Relaxed structures: P63/mmc NiSb(10-11) on C2/m Al2O3(100)

2 cells of NiSb(10-11) on 3 of Al2O3(100), with [2-1-1-3] along [011]; the film is strained by +3.7% and −1.8% in the plane and −0.6% along its normal. The learned potential PET-MAD placed the film on the substrate, for up to three pairs of terminations. DFT then relaxed up to 6 Å on each side of the interface, with the rest of the substrate held and the rest of the film rigid, and the same atoms of each slab alone.

The interface (48 Al, 20 Ni, 72 O and 20 Sb atoms), relaxed in r2SCAN+rVV10:
160
Lattice="2.9028 5.6097 0 -5.8057 5.6097 0 0 0 50.4" pbc="T T F"
O -4.355 4.311 7.42
O -1.452 4.311 7.42
O 1.451 4.311 7.42
O -4.354 6.749 7.395
O -1.451 6.749 7.395
O 1.452 6.749 7.395
Al -2.903 5.534 7.654
Al 0 5.534 7.654
Al -2.902 11.144 7.654
Al -1.451 2.719 8.234
Al -4.354 8.329 8.234
Al -1.451 8.329 8.234
O 0.001 2.703 9.249
O -2.902 8.312 9.249
O 0.001 8.312 9.249
O -2.902 5.559 9.473
O 0.001 5.559 9.473
O -2.902 11.168 9.473
Al -4.354 5.522 10.439
Al -1.451 5.522 10.439
Al 1.452 5.522 10.439
Al 0.001 2.798 11.13
Al -2.902 8.408 11.13
Al 0.001 8.408 11.13
O -1.451 3.965 11.223
O 1.452 3.965 11.223
O -1.451 9.575 11.223
O -1.451 1.454 11.329
O -4.353 7.064 11.329
O -1.451 7.064 11.329
O 0 2.636 13.076
O -2.903 8.245 13.076
O 0 8.245 13.076
O 0 0.106 13.205
O -2.903 5.716 13.205
O 0 5.715 13.205
Al -4.354 6.894 13.246
Al -1.451 6.894 13.246
Al 1.451 6.894 13.246
Al -2.903 4.162 14.015
Al 0 4.162 14.015
Al -2.903 9.772 14.015
O -1.451 4.113 14.996
O 1.451 4.113 14.996
O -1.451 9.723 14.996
O -1.451 1.406 15.105
O -4.354 7.016 15.105
O -1.451 7.016 15.105
Al 0 1.357 16.087
Al -2.903 6.966 16.087
Al 0 6.966 16.087
Al -4.354 4.235 16.855
Al -1.451 4.235 16.855
Al 1.451 4.235 16.855
O -2.903 5.413 16.897
O 0 5.413 16.897
O -2.903 11.023 16.897
O -2.903 2.883 17.025
O 0 2.883 17.025
O -2.903 8.493 17.025
O -1.451 4.061 18.778
O 1.451 4.061 18.778
O -1.451 9.671 18.778
O -1.451 1.531 18.906
Al 0 2.709 18.948
O -4.354 7.141 18.906
O -1.451 7.141 18.906
Al -2.903 8.319 18.948
Al 0 8.319 18.948
Al -4.354 5.587 19.716
Al -1.451 5.587 19.716
Al 1.451 5.587 19.716
O -2.903 5.538 20.698
O 0 5.538 20.698
O -2.903 11.148 20.698
O -2.903 2.831 20.807
O 0 2.831 20.807
O -2.903 8.441 20.807
Al -1.451 2.782 21.789
Al -4.354 8.392 21.789
Al -1.451 8.392 21.789
Al 0 0.05 22.557
Al -2.903 5.66 22.557
Al 0 5.66 22.557
O -4.354 6.838 22.599
O -1.451 6.838 22.599
O 1.451 6.838 22.599
O -4.354 4.308 22.727
O -1.451 4.308 22.727
O 1.451 4.308 22.727
O -2.901 5.485 24.487
O -0.001 5.485 24.485
O -2.905 11.094 24.483
O -2.903 2.964 24.599
O -0.001 2.967 24.596
O -2.905 8.574 24.602
Al -1.452 4.136 24.667
Al 1.45 4.137 24.666
Al -1.452 9.744 24.663
Al -0.002 1.414 25.39
Al -2.902 7.021 25.403
Al -0.004 7.019 25.399
O -4.361 6.976 26.364
O -1.45 6.998 26.377
O 1.451 6.987 26.366
O -4.355 4.231 26.538
O -1.451 4.232 26.543
O 1.45 4.238 26.542
Al -2.904 4.247 27.532
Al -2.903 9.792 27.529
Al 0 4.215 27.554
Al -4.338 7.033 28.204
Al -1.471 6.988 28.23
Al 1.45 7.01 28.197
O -0.003 2.614 28.337
O 0.005 0.143 28.407
O -2.921 5.788 28.38
O 0.004 5.799 28.366
O -2.905 8.239 28.355
O 0.008 8.278 28.386
Ni 2.838 5.602 30.418
Ni -0.086 8.354 30.415
Sb 1.127 4.023 31.365
Sb -1.786 6.817 31.399
Sb -1.142 1.76 31.735
Ni -1.447 4.295 31.741
Sb -4.04 4.554 31.723
Ni -4.349 7.113 31.72
Ni 0.068 5.797 33.015
Ni -2.839 8.601 33.015
Sb -1.6 4.252 34.244
Sb -4.505 7.056 34.238
Ni -4.22 4.493 34.349
Ni -1.322 1.685 34.363
Sb 1.856 4.727 34.563
Sb -1.045 7.538 34.574
Ni 0.183 3.173 35.786
Ni -2.72 5.978 35.786
Sb -1.479 1.585 36.974
Sb -4.382 4.39 36.974
Ni 1.693 4.633 37.189
Ni -1.21 7.438 37.189
Sb -0.941 4.876 37.404
Sb -3.843 7.681 37.404
Ni -2.609 3.287 38.565
Ni -5.512 6.092 38.565
Sb 1.553 4.512 39.821
Sb -1.35 7.317 39.821
Ni -1.105 4.741 39.991
Ni -4.008 7.545 39.991
Sb -0.82 2.194 40.153
Sb -3.723 4.999 40.153
Ni 0.403 6.193 41.386
Ni -2.5 8.998 41.386
Ni -0.957 2.123 42.594
Sb -1.337 4.624 42.611
Ni -3.86 4.928 42.594
Sb -4.239 7.429 42.611
Sb 2.285 5.196 43.016
Sb -0.618 8.001 43.016

The strained slab of P63/mmc NiSb(10-11) alone (20 Ni and 20 Sb atoms), relaxed in r2SCAN+rVV10:
40
Lattice="2.9028 5.6097 0 -5.8057 5.6097 0 0 0 25.6" pbc="T T F"
Ni 2.785 5.518 6.571
Ni -0.118 8.323 6.571
Sb 1.061 3.975 7.304
Sb -1.842 6.78 7.304
Ni -1.472 4.288 7.739
Ni -4.375 7.093 7.739
Sb -1.149 1.742 7.76
Sb -4.052 4.546 7.76
Ni 0.04 5.77 9.01
Ni -2.862 8.575 9.01
Sb -1.617 4.217 10.243
Sb -4.52 7.022 10.243
Ni -1.349 1.651 10.365
Ni -4.252 4.456 10.365
Sb 1.819 4.687 10.564
Sb -1.084 7.492 10.564
Ni 0.155 3.116 11.79
Ni -2.748 5.921 11.79
Sb -1.508 1.528 12.978
Sb -4.41 4.333 12.978
Ni 1.665 4.576 13.193
Ni -1.238 7.381 13.193
Sb -0.969 4.819 13.408
Sb -3.872 7.624 13.408
Ni -2.637 3.23 14.569
Ni -5.54 6.035 14.569
Sb 1.525 4.455 15.825
Sb -1.378 7.26 15.825
Ni -1.133 4.684 15.995
Ni -4.036 7.489 15.995
Sb -0.849 2.138 16.157
Sb -3.752 4.942 16.157
Ni 0.374 6.136 17.39
Ni -2.529 8.941 17.39
Ni -0.986 2.066 18.598
Sb -1.365 4.567 18.615
Ni -3.889 4.871 18.598
Sb -4.268 7.372 18.615
Sb 2.256 5.139 19.02
Sb -0.647 7.944 19.02

The interface (48 Al, 20 Ni, 72 O and 20 Sb atoms), relaxed in r2SCAN+rVV10:
160
Lattice="2.9028 5.6097 0 -5.8057 5.6097 0 0 0 50.4" pbc="T T F"
O -4.354 6.749 7.035
O -1.451 6.749 7.035
O 1.452 6.749 7.035
O -4.355 4.311 7.06
O -1.452 4.311 7.06
O 1.451 4.311 7.06
Al -2.903 5.534 7.294
Al 0 5.534 7.294
Al -2.902 11.144 7.294
Al -1.451 2.719 7.874
Al -4.354 8.329 7.874
Al -1.451 8.329 7.874
O 0.001 2.703 8.889
O -2.902 8.312 8.889
O 0.001 8.312 8.889
O -2.902 5.559 9.113
O 0.001 5.559 9.113
O -2.902 11.168 9.113
Al -4.354 5.522 10.079
Al -1.451 5.522 10.079
Al 1.452 5.522 10.079
Al 0.001 2.798 10.771
Al -2.902 8.408 10.771
Al 0.001 8.408 10.771
O -1.451 3.965 10.863
O 1.452 3.965 10.863
O -1.451 9.575 10.863
O -1.451 1.454 10.968
O -4.353 7.064 10.968
O -1.451 7.064 10.968
O 0 2.636 12.716
O -2.903 8.245 12.716
O 0 8.245 12.716
O 0 0.106 12.845
O -2.903 5.716 12.845
O 0 5.715 12.845
Al -4.354 6.894 12.886
Al -1.451 6.894 12.886
Al 1.451 6.894 12.886
Al -2.903 4.162 13.655
Al 0 4.162 13.655
Al -2.903 9.772 13.655
O -1.451 4.113 14.636
O 1.451 4.113 14.636
O -1.451 9.723 14.636
O -1.451 1.406 14.745
O -4.354 7.016 14.745
O -1.451 7.016 14.745
Al 0 1.357 15.727
Al -2.903 6.966 15.727
Al 0 6.966 15.727
Al -4.354 4.235 16.495
Al -1.451 4.235 16.495
Al 1.451 4.235 16.495
O -2.903 5.413 16.537
O 0 5.413 16.537
O -2.903 11.023 16.537
O -2.903 2.883 16.665
O 0 2.883 16.665
O -2.903 8.493 16.665
O -1.451 4.061 18.418
O 1.451 4.061 18.418
O -1.451 9.671 18.418
O -1.451 1.531 18.546
O -4.354 7.141 18.546
O -1.451 7.141 18.546
Al 0 2.709 18.588
Al -2.903 8.319 18.588
Al 0 8.319 18.588
Al -4.354 5.587 19.356
Al -1.451 5.587 19.356
Al 1.451 5.587 19.356
O -2.903 5.538 20.338
O 0 5.538 20.338
O -2.903 11.148 20.338
O -2.903 2.831 20.447
O 0 2.831 20.447
O -2.903 8.441 20.447
Al -1.451 2.782 21.429
Al -4.354 8.392 21.429
Al -1.451 8.392 21.429
Al 0 0.05 22.197
Al -2.903 5.66 22.197
Al 0 5.66 22.197
O -4.354 6.838 22.239
O -1.451 6.838 22.239
O 1.451 6.838 22.239
O -4.354 4.308 22.367
O -1.451 4.308 22.367
O 1.451 4.308 22.367
O -2.9 5.486 24.123
O 0 5.487 24.123
O -2.901 11.093 24.12
O -2.902 2.972 24.239
O 0.001 2.974 24.232
O -2.9 8.581 24.237
Al -1.45 4.141 24.309
Al 1.453 4.141 24.307
Al -1.45 9.75 24.308
Al 0.002 1.415 25.009
Al -2.897 7.025 25.021
Al -0.002 7.025 25.023
O -4.354 6.99 25.981
O -1.451 6.99 25.999
O 1.456 6.989 25.981
O -4.353 4.238 26.189
O -1.446 4.24 26.191
O 1.452 4.237 26.187
Al -2.901 4.223 27.194
Al 0.004 4.218 27.199
Al -2.902 9.829 27.193
Al -1.446 1.409 27.798
Al -4.352 7.015 27.797
Al -1.451 7.013 27.832
O 0.002 0.184 28.037
O 0.003 2.634 28.02
O -2.909 5.792 28.041
O 0.012 5.791 28.043
O -2.91 8.248 28.018
O 0.012 8.248 28.009
Sb 1.676 4.39 30.97
Sb -1.229 7.187 30.996
Sb -1.952 3.783 31.341
Sb -4.855 6.59 31.352
Ni 1.328 6.904 31.419
Ni -1.574 9.706 31.412
Ni -0.257 5.335 32.56
Ni -3.155 8.144 32.566
Sb 1.423 6.903 33.862
Sb -1.479 9.712 33.854
Ni -1.759 3.85 33.986
Ni -4.661 6.66 33.988
Sb 0.888 3.631 34.135
Sb -2.02 6.429 34.146
Ni 2.533 5.184 35.437
Ni -0.373 7.989 35.434
Sb -1.596 3.965 36.586
Sb -4.499 6.77 36.586
Ni 1.038 3.723 36.801
Ni -1.865 6.528 36.801
Sb 0.769 6.284 37.015
Sb -2.134 9.089 37.015
Ni -0.473 2.264 38.204
Ni -3.376 5.069 38.204
Sb 1.184 3.842 39.412
Sb -1.719 6.647 39.412
Ni 0.919 6.41 39.606
Ni -1.984 9.214 39.606
Sb -2.247 3.364 39.759
Sb -5.149 6.169 39.759
Ni -0.585 4.944 40.979
Ni -3.488 7.748 40.979
Sb 1.121 6.532 42.202
Sb -1.782 9.337 42.202
Ni -2.094 3.472 42.27
Ni -4.997 6.277 42.27
Sb 0.443 3.158 42.679
Sb -2.46 5.963 42.679
Ni 2.15 4.701 43.415
Ni -0.753 7.506 43.415

The strained slab of P63/mmc NiSb(10-11) alone (20 Ni and 20 Sb atoms), relaxed in r2SCAN+rVV10:
40
Lattice="2.9028 5.6097 0 -5.8057 5.6097 0 0 0 25.6" pbc="T T F"
Sb 1.697 4.411 6.562
Sb -1.206 7.216 6.562
Sb -1.936 3.806 6.972
Sb -4.839 6.611 6.973
Ni 1.348 6.926 7.01
Ni -1.555 9.73 7.011
Ni -0.233 5.367 8.167
Ni -3.136 8.172 8.166
Sb 1.439 6.94 9.459
Sb -1.464 9.745 9.459
Ni -1.742 3.888 9.6
Ni -4.645 6.693 9.6
Sb 0.905 3.66 9.747
Sb -1.998 6.465 9.747
Ni 2.546 5.217 11.041
Ni -0.357 8.022 11.041
Sb -1.58 4 12.193
Sb -4.483 6.805 12.193
Ni 1.053 3.757 12.408
Ni -1.849 6.562 12.408
Sb 0.784 6.318 12.622
Sb -2.119 9.123 12.622
Ni -0.457 2.298 13.811
Ni -3.36 5.103 13.811
Sb 1.2 3.876 15.019
Sb -1.703 6.681 15.019
Ni 0.934 6.444 15.213
Ni -1.969 9.249 15.213
Sb -2.231 3.398 15.366
Sb -5.134 6.203 15.366
Ni -0.569 4.978 16.585
Ni -3.472 7.783 16.585
Sb 1.137 6.566 17.809
Sb -1.766 9.371 17.809
Ni -2.078 3.507 17.877
Ni -4.981 6.311 17.877
Sb 0.458 3.192 18.286
Sb -2.445 5.997 18.286
Ni 2.166 4.736 19.022
Ni -0.737 7.54 19.022
